Relaxed point defects in Co7Ni (Fm-3m)

Each is one defect in a periodic cell, named by the atoms that it adds and removes. Nearby atoms may have rearranged, and its site needn't be the most stable one. Unless it was free, the lattice is the bulk crystal's, which may come from another functional.

In in place of one Co atom (Co55InNi8, net moment 104.2 μB), relaxed in r2SCAN:
64
Lattice="7.0092 0 -7.0092 -7.0092 -7.0092 0 0 7.0092 -7.0092" pbc="T T T"
Co 0.004 -1.738 -12.271
In 0.005 1.754 -12.264
Co 3.495 1.755 -12.264
Co 1.833 3.575 -12.262
Co 3.509 5.26 -12.265
Co 0.003 -3.502 -10.512
Co -1.749 -1.753 -10.508
Ni 0.004 -0.051 -10.46
Ni 3.523 3.516 -10.503
Co 1.765 5.262 -10.508
Co 3.499 7.003 -10.504
Co 1.834 1.757 -10.444
Co 0.005 3.577 -10.443
Co -1.748 -3.498 -8.763
Co 3.499 -1.75 -8.76
Co -3.49 -1.75 -8.76
Co 0.005 -1.749 -8.759
Co -5.244 -0.003 -8.762
Co -1.749 -0.002 -8.757
Co 1.757 -0.001 -8.757
Co 0.004 1.76 -8.773
Co 3.509 1.754 -8.759
Co 1.766 3.512 -8.757
Co 0.003 5.258 -8.761
Co 0.004 -5.261 -8.748
Ni 0.004 -3.451 -7.06
Co -5.173 1.753 -7.075
Co 5.182 1.753 -7.075
Co 0.004 6.94 -7.079
Co -5.244 -1.752 -7.014
Co -1.749 -1.747 -7.012
Co 1.757 -1.747 -7.011
Ni -3.486 -0.007 -7.017
Co 0.003 0 -7.01
Ni 3.494 -0.008 -7.018
Co -1.747 1.756 -7.008
Co 1.756 1.755 -7.009
Ni 0.004 3.51 -7.01
Co 3.499 3.515 -7.016
Co -3.489 -5.254 -5.255
Co -5.254 -3.502 -5.256
Co -1.825 -3.434 -5.253
Co -3.501 -1.752 -5.256
Co -5.173 -0.065 -5.257
Co 5.182 -0.064 -5.257
Co -1.747 0.002 -5.254
Co 1.756 0.001 -5.255
Co 0.003 1.754 -5.256
Co -1.746 3.507 -5.257
Co 0.004 -1.762 -5.25
Co -5.254 -5.255 -3.502
Ni -3.515 -3.493 -3.493
Co -5.252 -1.753 -3.499
Co -1.758 -1.746 -3.497
Co -3.494 -0.005 -3.495
Ni 0.004 0 -3.499
Co -1.747 1.753 -3.503
Co -1.825 -5.252 -3.435
Co -3.501 -5.255 -1.753
Co -5.252 -3.498 -1.754
Co -1.758 -0.004 -1.755
Co -1.758 -3.497 -1.747
Co -3.494 -3.494 -0.006
Co -1.758 -1.754 -0.005

In in place of one Ni atom (Co56InNi7, net moment 105.6 μB), relaxed in r2SCAN:
64
Lattice="7.0092 0 -7.0092 -7.0092 -7.0092 0 0 7.0092 -7.0092" pbc="T T T"
Co 3.505 3.505 -14.009
Co -1.68 -1.68 -10.514
Ni 0 0 -10.514
Co 3.505 0.009 -10.514
Co 1.68 1.68 -10.514
Co 0.009 3.505 -10.514
In 3.505 3.505 -10.514
Co 7 3.505 -10.514
Co 3.505 7 -10.514
Co 0.003 -1.745 -8.754
Co -1.745 0.003 -8.754
Co 1.745 -0.003 -8.754
Co -0.003 1.745 -8.754
Co -1.68 -3.505 -8.689
Co -3.505 -1.68 -8.689
Co 3.505 1.68 -8.689
Co 1.68 3.505 -8.689
Co -1.745 -5.264 -7.007
Ni 0 -3.505 -7.009
Co -5.264 -1.745 -7.007
Co -1.745 -1.745 -7.007
Co 1.745 -1.745 -7.012
Ni -3.505 0 -7.009
Co 0 0 -7.009
Ni 3.505 0 -7.009
Co -1.745 1.745 -7.012
Co 1.745 1.745 -7.007
Ni 0 3.505 -7.009
Co 3.505 3.505 -7.018
Co -1.745 -7.007 -5.264
Co -0.003 -5.264 -5.264
Co -1.753 -3.505 -5.256
Co 1.68 -3.505 -5.33
Co -3.505 -1.753 -5.256
Co -7.007 -1.745 -5.264
Co -0.003 -1.745 -5.264
Co 3.505 -1.68 -5.33
Co -5.264 -0.003 -5.264
Co -1.745 -0.003 -5.264
Co 1.745 0.003 -5.264
Co -3.505 1.68 -5.33
Co 0.003 1.745 -5.264
Co 3.505 1.753 -5.256
Co -1.68 3.505 -5.33
Co 1.753 3.505 -5.256
Co -1.753 -5.256 -3.505
Ni -3.505 -3.505 -3.505
Co -5.256 -1.753 -3.505
Co -1.753 -1.753 -3.505
Co 1.68 -1.68 -3.505
Ni 0 0 -3.505
Co -1.68 1.68 -3.505
Co 1.753 1.753 -3.505
Co -3.505 -5.256 -1.753
Co -5.256 -3.505 -1.753
Co -1.753 -3.505 -1.753
Co -3.505 -1.753 -1.753
Co -5.264 -7.007 -1.745
Co -7.007 -5.264 -1.745
Co -0.003 -1.745 -1.745
Co -1.745 -0.003 -1.745
Co -5.264 -5.264 -0.003
Co -1.745 -1.745 -0.003
Co 0 0 0
